Relaxed surfaces of IrNi16LiO18 (P-31m)

Miller indices refer to the conventional cell with roughly a = 5.1 Å, c = 14.5 Å. A slab's termination, or an adsorbate's site, needn't be the most stable one. Unless it was free, the lattice is the bulk crystal's, which may come from another functional.

A (11-24) slab with NH3 added as an adsorbate (H3Ir4Li4NNi64O72), relaxed in r2SCAN+U with the first 36 atoms held:
148
Lattice="8.9111 0 0 0 17.8004 0 0 0 20.728" pbc="T T F"
Ni 2.962 0.063 5.932
Ni 5.944 0.063 5.932
Ni 8.908 0.063 5.937
O 4.453 1.457 5.939
O 4.454 7.38 5.901
Ir 8.907 14.813 5.856
O 1.487 16.315 5.939
O 7.418 16.316 5.938
O 1.478 1.453 5.954
O 7.427 1.453 5.954
Ni 2.974 3.026 5.974
Ni 5.932 3.025 5.974
Ni 8.908 3.085 5.964
O 1.536 4.38 5.968
O 4.453 4.434 5.978
O 7.37 4.38 5.967
Ni 2.959 5.973 6.005
Ni 5.947 5.973 6.005
Li 8.907 6.018 6.016
O 7.374 7.45 5.978
O 1.533 7.45 5.978
Ni 2.993 8.815 6.021
Ni 5.914 8.815 6.021
Ni 8.909 8.802 5.988
O 1.488 10.392 5.959
O 4.453 10.363 5.971
O 7.418 10.391 5.959
Ni 2.986 11.741 5.995
Ni 5.921 11.741 5.995
Ni 8.908 11.736 5.996
O 4.453 13.336 5.957
O 1.476 13.369 5.967
O 7.429 13.367 5.967
Ni 2.986 14.757 5.956
Ni 5.921 14.756 5.956
O 4.453 16.315 5.953
O 8.908 14.866 7.874
Ni 4.453 1.54 7.994
Ni 1.481 1.554 7.99
Ni 7.425 1.554 7.99
O 8.908 2.938 8.047
Ni 1.473 4.515 8.005
Ni 4.453 4.528 8.023
Ni 7.433 4.515 8.005
Ni 1.484 7.423 8.039
Li 4.453 7.423 8.048
Ni 7.422 7.423 8.039
O 8.909 8.901 7.997
O 2.964 11.892 8.025
O 5.942 11.892 8.026
O 8.909 11.894 8.026
Ni 1.485 13.27 8.035
Ni 4.453 13.271 8.033
Ni 7.421 13.269 8.036
O 2.969 14.868 8.021
O 5.937 14.868 8.021
Ni 1.484 16.32 7.992
Ir 4.453 16.315 8.021
Ni 7.422 16.32 7.992
O 2.969 17.774 8.016
O 5.937 17.774 8.016
O 8.908 17.793 8.03
O 2.97 2.934 8.053
O 5.936 2.934 8.053
O 2.946 5.893 8.058
O 5.96 5.893 8.058
O 8.908 5.922 8.089
O 2.944 8.922 8.057
O 5.962 8.922 8.057
Ni 1.475 10.313 8.057
Ni 4.453 10.299 8.061
Ni 7.432 10.313 8.058
O 4.453 1.468 10.049
Ni 2.984 0.019 10.142
Ni 5.922 0.019 10.142
Ir 8.909 0.001 10.132
O 1.476 1.446 10.149
O 7.429 1.446 10.149
Ni 2.985 3.023 10.112
Ni 5.921 3.023 10.112
Ni 8.908 3.038 10.123
O 4.453 4.422 10.146
Ni 2.981 5.997 10.124
Ni 5.924 5.997 10.124
Ni 8.908 6.004 10.108
O 1.507 7.381 10.123
O 7.398 7.382 10.124
Ni 2.971 8.883 10.144
Ni 5.935 8.883 10.145
Li 8.909 8.889 10.114
O 1.506 10.429 10.114
O 4.453 10.392 10.088
O 7.401 10.429 10.114
Ni 8.909 11.791 10.134
O 1.466 13.403 10.093
O 4.453 13.378 10.115
O 7.441 13.403 10.093
O 1.471 16.332 10.135
O 4.453 16.323 10.131
O 7.435 16.332 10.135
O 1.494 4.403 10.152
O 7.412 4.403 10.152
O 4.453 7.413 10.242
Ni 2.981 11.8 10.157
Ni 5.925 11.8 10.157
Ni 2.972 14.77 10.157
Ni 5.934 14.77 10.157
Ni 8.909 14.779 10.172
Ni 1.453 7.501 12.141
Ni 7.455 7.502 12.142
Li 4.452 10.297 12.11
O 2.992 0.021 12.215
O 5.913 0.021 12.215
O 8.908 -0.001 12.206
Ni 1.461 1.548 12.201
Ni 7.445 1.547 12.201
O 3.006 2.89 12.213
O 5.901 2.89 12.213
O 8.908 2.961 12.219
Ni 1.45 4.561 12.169
Ni 4.452 4.583 12.163
Ni 7.455 4.56 12.169
O 2.934 5.879 12.226
O 5.971 5.877 12.229
O 8.908 5.95 12.203
O 2.885 8.891 12.2
O 6.023 8.894 12.205
Ni 1.484 10.351 12.155
Ni 7.425 10.353 12.154
O 2.913 11.95 12.194
O 8.909 11.9 12.183
O 5.993 11.95 12.194
Ni 4.453 13.238 12.191
Ni 1.478 13.299 12.177
Ni 7.429 13.3 12.177
O 2.969 14.874 12.204
O 5.937 14.874 12.204
O 8.909 14.872 12.208
Ni 1.494 16.26 12.219
Ni 4.453 16.251 12.213
Ni 7.412 16.26 12.219
Ni 4.451 7.508 12.3
O 8.909 8.935 12.28
Ir 4.453 1.499 12.374
N 4.498 7.592 14.369
H 5.203 8.293 14.571
H 3.609 7.914 14.734
H 4.755 6.732 14.836

A (11-24) slab with NH3 added as an adsorbate (H3Ir4Li4NNi64O72), relaxed in r2SCAN+U with the first 36 atoms held:
148
Lattice="8.9111 0 0 0 17.8004 0 0 0 20.728" pbc="T T F"
Ni 2.962 0.063 5.932
Ni 5.944 0.063 5.932
Ni 8.908 0.063 5.937
O 4.453 1.457 5.939
O 4.454 7.38 5.901
Ir 8.907 14.813 5.856
O 1.487 16.315 5.939
O 7.418 16.316 5.938
O 1.478 1.453 5.954
O 7.427 1.453 5.954
Ni 2.974 3.026 5.974
Ni 5.932 3.025 5.974
Ni 8.908 3.085 5.964
O 1.536 4.38 5.968
O 4.453 4.434 5.978
O 7.37 4.38 5.967
Ni 2.959 5.973 6.005
Ni 5.947 5.973 6.005
Li 8.907 6.018 6.016
O 7.374 7.45 5.978
O 1.533 7.45 5.978
Ni 2.993 8.815 6.021
Ni 5.914 8.815 6.021
Ni 8.909 8.802 5.988
O 1.488 10.392 5.959
O 4.453 10.363 5.971
O 7.418 10.391 5.959
Ni 2.986 11.741 5.995
Ni 5.921 11.741 5.995
Ni 8.908 11.736 5.996
O 4.453 13.336 5.957
O 1.476 13.369 5.967
O 7.429 13.367 5.967
Ni 2.986 14.757 5.956
Ni 5.921 14.756 5.956
O 4.453 16.315 5.953
O 8.908 14.866 7.873
Ni 4.453 1.54 7.994
Ni 1.481 1.554 7.99
Ni 7.425 1.554 7.99
O 8.908 2.94 8.049
Ni 1.471 4.514 8.004
Ni 4.453 4.526 8.021
Ni 7.435 4.514 8.004
Ni 1.483 7.423 8.037
Li 4.453 7.425 8.037
Ni 7.424 7.423 8.037
O 8.909 8.901 7.997
O 2.964 11.891 8.028
O 5.942 11.89 8.028
O 8.909 11.894 8.028
Ni 1.487 13.27 8.036
Ni 4.453 13.27 8.046
Ni 7.419 13.27 8.037
O 2.97 14.866 8.025
O 5.936 14.866 8.025
Ni 1.485 16.319 7.994
Ir 4.453 16.314 8.022
Ni 7.42 16.319 7.994
O 2.97 17.776 8.015
O 5.936 17.776 8.015
O 8.908 17.793 8.031
O 2.969 2.935 8.053
O 5.936 2.935 8.053
O 2.943 5.89 8.053
O 5.963 5.89 8.052
O 8.909 5.922 8.09
O 2.942 8.925 8.052
O 5.964 8.924 8.052
Ni 1.475 10.316 8.057
Ni 4.453 10.303 8.06
Ni 7.432 10.316 8.057
Ni 2.983 0.022 10.141
Ni 5.922 0.022 10.141
Ir 8.908 0.008 10.131
O 4.452 1.471 10.05
Ni 2.985 3.026 10.112
Ni 5.921 3.026 10.112
Ni 8.908 3.045 10.127
O 4.453 4.425 10.146
Ni 2.978 5.992 10.109
Ni 5.929 5.992 10.109
Ni 8.909 6.007 10.11
O 1.509 7.383 10.123
O 7.398 7.383 10.123
Ni 2.967 8.885 10.129
Ni 5.94 8.885 10.129
Li 8.91 8.886 10.116
O 1.508 10.423 10.114
O 4.454 10.383 10.088
O 7.399 10.423 10.113
Ni 8.91 11.787 10.134
O 1.463 13.403 10.092
O 4.454 13.369 10.143
O 7.442 13.402 10.093
O 1.468 16.339 10.129
O 4.453 16.325 10.131
O 7.436 16.339 10.129
O 1.477 1.455 10.151
O 7.428 1.455 10.151
O 1.497 4.411 10.158
O 7.409 4.411 10.158
O 4.453 7.407 10.179
Ni 2.987 11.801 10.171
Ni 5.921 11.801 10.17
Ni 2.978 14.762 10.169
Ni 5.927 14.762 10.17
Ni 8.908 14.783 10.167
Ni 1.458 7.499 12.149
Ni 7.45 7.499 12.149
Li 4.457 10.267 12.106
O 2.993 0.037 12.214
O 5.912 0.037 12.213
O 8.908 0.012 12.206
Ni 1.46 1.56 12.202
Ni 7.445 1.56 12.202
O 3.003 2.909 12.215
O 5.902 2.909 12.215
O 8.908 2.976 12.221
Ni 1.46 4.575 12.175
Ni 4.453 4.584 12.171
Ni 7.446 4.575 12.175
O 2.961 5.912 12.22
O 5.945 5.912 12.22
O 8.909 5.951 12.205
Ni 4.453 7.508 12.182
O 2.92 8.858 12.197
O 5.987 8.858 12.198
Ni 1.489 10.343 12.154
Ni 7.42 10.341 12.153
O -0.001 11.896 12.183
O 2.878 11.916 12.198
O 6.029 11.913 12.2
Ni 1.475 13.3 12.166
Ni 7.436 13.298 12.165
O 2.946 14.897 12.209
O 5.955 14.897 12.211
O 8.908 14.873 12.203
Ni 1.488 16.271 12.212
Ni 4.452 16.256 12.205
Ni 7.416 16.271 12.212
O 8.91 8.933 12.276
Ni 4.453 13.228 12.325
Ir 4.452 1.513 12.373
N 4.479 13.101 14.394
H 5.242 12.46 14.591
H 3.618 12.66 14.701
H 4.621 13.947 14.932

A (11-24) slab with NH3 added as an adsorbate (H3Ir4Li4NNi64O72), relaxed in r2SCAN+U with the first 36 atoms held:
148
Lattice="8.9111 0 0 0 17.8004 0 0 0 20.728" pbc="T T F"
Ni 2.962 0.063 5.932
Ni 5.944 0.063 5.932
Ni 8.908 0.063 5.937
O 4.453 1.457 5.939
O 4.454 7.38 5.901
Ir 8.907 14.813 5.856
O 1.487 16.315 5.939
O 7.418 16.316 5.938
O 1.478 1.453 5.954
O 7.427 1.453 5.954
Ni 2.974 3.026 5.974
Ni 5.932 3.025 5.974
Ni 8.908 3.085 5.964
O 1.536 4.38 5.968
O 4.453 4.434 5.978
O 7.37 4.38 5.967
Ni 2.959 5.973 6.005
Ni 5.947 5.973 6.005
Li 8.907 6.018 6.016
O 7.374 7.45 5.978
O 1.533 7.45 5.978
Ni 2.993 8.815 6.021
Ni 5.914 8.815 6.021
Ni 8.909 8.802 5.988
O 1.488 10.392 5.959
O 4.453 10.363 5.971
O 7.418 10.391 5.959
Ni 2.986 11.741 5.995
Ni 5.921 11.741 5.995
Ni 8.908 11.736 5.996
O 4.453 13.336 5.957
O 1.476 13.369 5.967
O 7.429 13.367 5.967
Ni 2.986 14.757 5.956
Ni 5.921 14.756 5.956
O 4.453 16.315 5.953
O 8.908 14.864 7.873
Ni 4.454 1.54 7.996
Ni 1.479 1.553 7.991
Ni 7.425 1.552 7.992
O 8.908 2.94 8.049
Ni 1.471 4.514 8.003
Ni 4.453 4.526 8.021
Ni 7.434 4.514 8.004
Ni 1.483 7.423 8.037
Li 4.454 7.424 8.037
Ni 7.424 7.423 8.037
O 8.909 8.901 7.997
O 2.964 11.892 8.025
O 5.944 11.891 8.026
O 8.908 11.893 8.028
Ni 1.484 13.271 8.036
Ni 4.454 13.273 8.034
Ni 7.421 13.272 8.038
O 2.968 14.869 8.021
O 5.937 14.867 8.023
Ni 1.481 16.32 7.994
Ir 4.453 16.315 8.021
Ni 7.422 16.318 8.004
O 2.969 17.775 8.016
O 5.936 17.776 8.018
O 8.905 17.79 8.034
O 2.97 2.935 8.052
O 5.937 2.935 8.053
O 2.943 5.89 8.053
O 5.963 5.891 8.053
O 8.908 5.922 8.09
O 2.942 8.925 8.053
O 5.965 8.925 8.053
Ni 1.474 10.316 8.057
Ni 4.453 10.301 8.058
Ni 7.433 10.316 8.057
Ni 2.983 0.024 10.141
Ir 8.908 0.004 10.14
O 1.476 1.455 10.145
O 4.453 1.47 10.051
Ni 2.983 3.027 10.112
Ni 5.919 3.026 10.113
Ni 8.908 3.045 10.126
O 4.452 4.426 10.146
Ni 2.978 5.994 10.109
Ni 5.928 5.993 10.11
Ni 8.909 6.008 10.11
O 1.509 7.384 10.123
O 7.398 7.383 10.124
Ni 2.969 8.887 10.131
Ni 5.939 8.887 10.131
Li 8.909 8.886 10.119
O 1.51 10.425 10.119
O 4.454 10.388 10.086
O 7.399 10.424 10.118
Ni 8.91 11.787 10.136
O 1.464 13.401 10.091
O 4.453 13.377 10.113
O 7.441 13.398 10.096
O 1.47 16.336 10.137
O 4.45 16.326 10.13
Ni 5.928 0.015 10.15
O 7.432 1.453 10.152
O 1.495 4.412 10.157
O 7.408 4.411 10.157
O 4.454 7.409 10.18
Ni 2.983 11.799 10.157
Ni 5.924 11.798 10.156
Ni 2.971 14.769 10.155
Ni 5.94 14.776 10.168
Ni 8.902 14.784 10.187
O 7.436 16.329 10.16
Ni 1.459 7.501 12.149
Ni 7.45 7.501 12.149
Li 4.453 10.294 12.141
O 0.019 0.027 12.21
O 2.994 0.031 12.215
O 5.889 0.053 12.212
Ni 1.458 1.563 12.196
Ni 7.442 1.562 12.193
O 2.993 2.918 12.216
O 5.896 2.91 12.215
O 8.902 2.978 12.222
Ni 1.462 4.576 12.174
Ni 4.452 4.588 12.17
Ni 7.447 4.578 12.173
O 2.963 5.917 12.22
O 5.946 5.914 12.22
O 0 5.952 12.205
Ni 4.454 7.515 12.184
O 2.918 8.864 12.197
O 5.99 8.862 12.197
Ni 1.493 10.342 12.159
Ni 7.417 10.341 12.159
O 2.916 11.942 12.195
O 5.999 11.935 12.195
O 8.909 11.885 12.185
Ni 4.458 13.237 12.187
Ni 1.48 13.293 12.172
Ni 7.43 13.287 12.168
O 0.027 14.841 12.217
O 5.907 14.844 12.207
O 2.969 14.88 12.204
Ni 1.497 16.261 12.208
Ni 4.452 16.253 12.197
O -0.001 8.935 12.274
Ir 4.443 1.517 12.374
Ni 7.419 16.256 12.358
N 7.451 16.284 14.428
H 7.907 15.439 14.754
H 6.521 16.309 14.829
H 7.967 17.074 14.798

A (11-24) slab with NH3 added as an adsorbate (H3Ir4Li4NNi64O72), relaxed in r2SCAN+U with the first 36 atoms held:
148
Lattice="8.9111 0 0 0 17.8004 0 0 0 20.728" pbc="T T F"
Ni 2.962 0.063 5.932
Ni 5.944 0.063 5.932
Ni 8.908 0.063 5.937
O 4.453 1.457 5.939
O 4.454 7.38 5.901
Ir 8.907 14.813 5.856
O 1.487 16.315 5.939
O 7.418 16.316 5.938
O 1.478 1.453 5.954
O 7.427 1.453 5.954
Ni 2.974 3.026 5.974
Ni 5.932 3.025 5.974
Ni 8.908 3.085 5.964
O 1.536 4.38 5.968
O 4.453 4.434 5.978
O 7.37 4.38 5.967
Ni 2.959 5.973 6.005
Ni 5.947 5.973 6.005
Li 8.907 6.018 6.016
O 7.374 7.45 5.978
O 1.533 7.45 5.978
Ni 2.993 8.815 6.021
Ni 5.914 8.815 6.021
Ni 8.909 8.802 5.988
O 1.488 10.392 5.959
O 4.453 10.363 5.971
O 7.418 10.391 5.959
Ni 2.986 11.741 5.995
Ni 5.921 11.741 5.995
Ni 8.908 11.736 5.996
O 4.453 13.336 5.957
O 1.476 13.369 5.967
O 7.429 13.367 5.967
Ni 2.986 14.757 5.956
Ni 5.921 14.756 5.956
O 4.453 16.315 5.953
O 0 14.867 7.872
Ni 4.45 1.534 7.998
Ni 7.43 1.547 7.992
Ni 1.481 1.56 7.993
O 5.936 2.926 8.046
Ni 1.469 4.513 8.007
Ni 4.45 4.528 8.022
Ni 7.434 4.511 8.008
Ni 1.48 7.425 8.037
Li 4.454 7.427 8.041
Ni 7.421 7.423 8.039
O 8.907 8.901 7.997
O -0.001 11.893 8.028
O 2.965 11.892 8.025
O 5.944 11.892 8.025
Ni 1.487 13.271 8.037
Ni 4.455 13.272 8.034
Ni 7.423 13.27 8.037
O 2.974 14.871 8.02
O 5.94 14.869 8.021
Ni 1.485 16.322 7.991
Ir 4.458 16.317 8.022
Ni 7.424 16.321 7.995
O 2.974 17.779 8.011
O 5.94 17.783 8.023
O 8.906 17.798 8.028
O 2.978 2.936 8.058
O 8.901 2.943 8.052
O 2.943 5.889 8.054
O 5.962 5.883 8.056
O 8.902 5.919 8.095
O 2.941 8.925 8.052
O 5.964 8.924 8.052
Ni 1.473 10.317 8.057
Ni 4.453 10.302 8.059
Ni 7.433 10.316 8.057
Ir 0.003 0.011 10.131
Ni 2.991 0.024 10.129
O 1.48 1.461 10.13
O 4.464 1.468 10.136
Ni 2.98 3.033 10.126
Ni 5.902 2.993 10.062
Ni 8.906 3.043 10.142
O 1.489 4.423 10.148
Ni 2.97 6.001 10.107
Ni 5.924 5.985 10.122
Ni 8.906 6.009 10.114
O 1.502 7.389 10.118
O 7.392 7.377 10.125
Ni 2.966 8.892 10.131
Ni 5.937 8.888 10.131
Li 8.907 8.892 10.123
O 1.51 10.428 10.118
O 4.454 10.389 10.085
O 7.399 10.424 10.117
Ni 0 11.79 10.138
O 1.474 13.404 10.093
O 4.458 13.377 10.115
O 7.447 13.399 10.094
O 1.467 16.342 10.12
O 4.469 16.321 10.128
O 7.454 16.327 10.13
Ni 5.939 0.012 10.17
O 7.419 1.471 10.186
O 4.475 4.404 10.166
O 7.37 4.371 10.187
O 4.45 7.408 10.178
Ni 2.985 11.802 10.159
Ni 5.926 11.799 10.158
Ni 0.005 14.778 10.172
Ni 2.981 14.774 10.158
Ni 5.941 14.768 10.16
Ni 1.452 7.51 12.146
Li 4.453 10.306 12.147
O 3.022 0.055 12.161
Ni 1.52 1.571 12.194
O 0.031 2.963 12.227
O 3.006 2.976 12.206
Ni 1.462 4.567 12.176
Ni 4.401 4.616 12.187
Ni 7.453 4.585 12.204
O 2.937 5.945 12.208
O 5.922 5.916 12.228
O 8.903 5.954 12.197
Ni 4.449 7.527 12.183
Ni 7.444 7.507 12.15
O 2.914 8.874 12.192
O 5.987 8.869 12.194
Ni 7.415 10.348 12.161
Ni 1.491 10.351 12.162
O 0.003 11.893 12.182
O 2.918 11.95 12.194
O 5.998 11.942 12.192
Ni 4.461 13.243 12.194
Ni 1.484 13.302 12.179
Ni 7.434 13.295 12.179
O 0.014 14.866 12.207
O 2.981 14.888 12.199
O 5.944 14.862 12.203
Ni 7.429 16.249 12.222
Ni 1.511 16.266 12.209
Ni 4.475 16.274 12.21
O 0.042 17.788 12.202
O 5.987 17.795 12.234
Ni 7.52 1.5 12.253
O 8.905 8.942 12.269
Ir 4.501 1.519 12.354
O 6.067 2.965 12.66
H 5.854 2.827 13.646
N 4.685 1.733 14.336
H 4.929 0.87 14.815
H 3.835 2.078 14.774

A (11-24) slab with NH3 added as an adsorbate (H3Ir4Li4NNi64O72), relaxed in r2SCAN+U with the first 36 atoms held:
148
Lattice="8.9111 0 0 0 17.8004 0 0 0 20.728" pbc="T T F"
Ni 2.962 0.063 5.932
Ni 5.944 0.063 5.932
Ni 8.908 0.063 5.937
O 4.453 1.457 5.939
O 4.454 7.38 5.901
Ir 8.907 14.813 5.856
O 1.487 16.315 5.939
O 7.418 16.316 5.938
O 1.478 1.453 5.954
O 7.427 1.453 5.954
Ni 2.974 3.026 5.974
Ni 5.932 3.025 5.974
Ni 8.908 3.085 5.964
O 1.536 4.38 5.968
O 4.453 4.434 5.978
O 7.37 4.38 5.967
Ni 2.959 5.973 6.005
Ni 5.947 5.973 6.005
Li 8.907 6.018 6.016
O 7.374 7.45 5.978
O 1.533 7.45 5.978
Ni 2.993 8.815 6.021
Ni 5.914 8.815 6.021
Ni 8.909 8.802 5.988
O 1.488 10.392 5.959
O 4.453 10.363 5.971
O 7.418 10.391 5.959
Ni 2.986 11.741 5.995
Ni 5.921 11.741 5.995
Ni 8.908 11.736 5.996
O 4.453 13.336 5.957
O 1.476 13.369 5.967
O 7.429 13.367 5.967
Ni 2.986 14.757 5.956
Ni 5.921 14.756 5.956
O 4.453 16.315 5.953
O 8.908 14.865 7.872
Ni 4.453 1.54 8.002
Ni 1.48 1.554 7.992
Ni 7.425 1.554 7.992
O 8.908 2.942 8.045
Ni 1.471 4.516 8.003
Ni 4.453 4.527 8.022
Ni 7.435 4.516 8.003
Ni 1.482 7.424 8.037
Li 4.453 7.425 8.037
Ni 7.424 7.424 8.037
O 8.909 8.903 7.996
O 2.963 11.891 8.025
O 5.943 11.891 8.026
O 8.909 11.893 8.028
Ni 1.485 13.269 8.036
Ni 4.453 13.27 8.034
Ni 7.421 13.269 8.036
O 2.97 14.867 8.02
O 5.936 14.867 8.02
Ni 1.485 16.32 7.992
Ir 4.453 16.315 8.023
Ni 7.42 16.32 7.992
O 2.979 17.784 8.024
O 5.926 17.785 8.025
O 8.908 17.791 8.023
O 2.979 2.926 8.062
O 5.926 2.925 8.063
O 2.943 5.891 8.051
O 5.963 5.891 8.05
O 8.909 5.925 8.086
O 2.942 8.926 8.052
O 5.965 8.926 8.052
Ni 1.473 10.315 8.057
Ni 4.453 10.3 8.059
Ni 7.433 10.315 8.057
Ir 8.908 -0.001 10.126
O 1.474 1.449 10.131
O 7.43 1.449 10.133
Ni 2.975 3.036 10.123
Ni 5.93 3.034 10.124
Ni 8.909 3.046 10.123
O 1.491 4.42 10.143
O 4.454 4.424 10.138
O 7.415 4.418 10.143
Ni 2.977 5.997 10.108
Ni 5.929 5.997 10.108
Ni 8.909 6.01 10.109
O 1.509 7.387 10.121
O 7.398 7.387 10.121
Ni 2.968 8.888 10.132
Ni 5.938 8.888 10.132
Li 8.91 8.886 10.122
O 1.508 10.424 10.119
O 4.453 10.388 10.086
O 7.398 10.424 10.119
Ni 8.909 11.785 10.138
O 1.466 13.395 10.093
O 4.453 13.373 10.115
O 7.44 13.395 10.094
O 1.464 16.322 10.121
O 4.454 16.319 10.129
O 7.442 16.322 10.121
Ni 2.973 0.007 10.155
Ni 5.932 0.008 10.155
O 4.451 1.455 10.227
O 4.453 7.411 10.176
Ni 2.982 11.796 10.159
Ni 5.924 11.796 10.159
Ni 2.972 14.765 10.158
Ni 5.935 14.764 10.158
Ni 8.909 14.772 10.171
Ni 1.458 7.499 12.148
Ni 7.449 7.5 12.148
Li 4.453 10.292 12.144
Ni 1.464 1.558 12.183
Ni 7.447 1.556 12.185
O 5.946 2.948 12.222
O 0 2.975 12.213
O 2.964 2.95 12.215
Ni 1.467 4.572 12.166
Ni 4.452 4.585 12.156
Ni 7.441 4.573 12.166
O 2.963 5.924 12.217
O 5.943 5.923 12.217
O 8.909 5.949 12.204
Ni 4.453 7.514 12.181
O 2.917 8.865 12.197
O 5.989 8.865 12.197
Ni 1.491 10.342 12.161
Ni 7.415 10.342 12.161
O 2.913 11.939 12.196
O 5.994 11.939 12.196
O 8.909 11.889 12.185
Ni 4.453 13.234 12.192
Ni 1.478 13.293 12.178
Ni 7.429 13.292 12.178
O 2.97 14.862 12.203
O 5.936 14.862 12.203
O 8.909 14.862 12.208
Ni 1.493 16.259 12.211
Ni 4.453 16.256 12.202
Ni 7.415 16.257 12.211
O -0.001 17.795 12.2
O 2.957 17.792 12.216
O 5.954 17.792 12.218
Ir 4.456 1.507 12.334
O 8.909 8.937 12.276
N 4.477 1.699 14.378
H 5.272 2.285 14.635
H 3.635 2.184 14.688
H 4.546 0.827 14.897
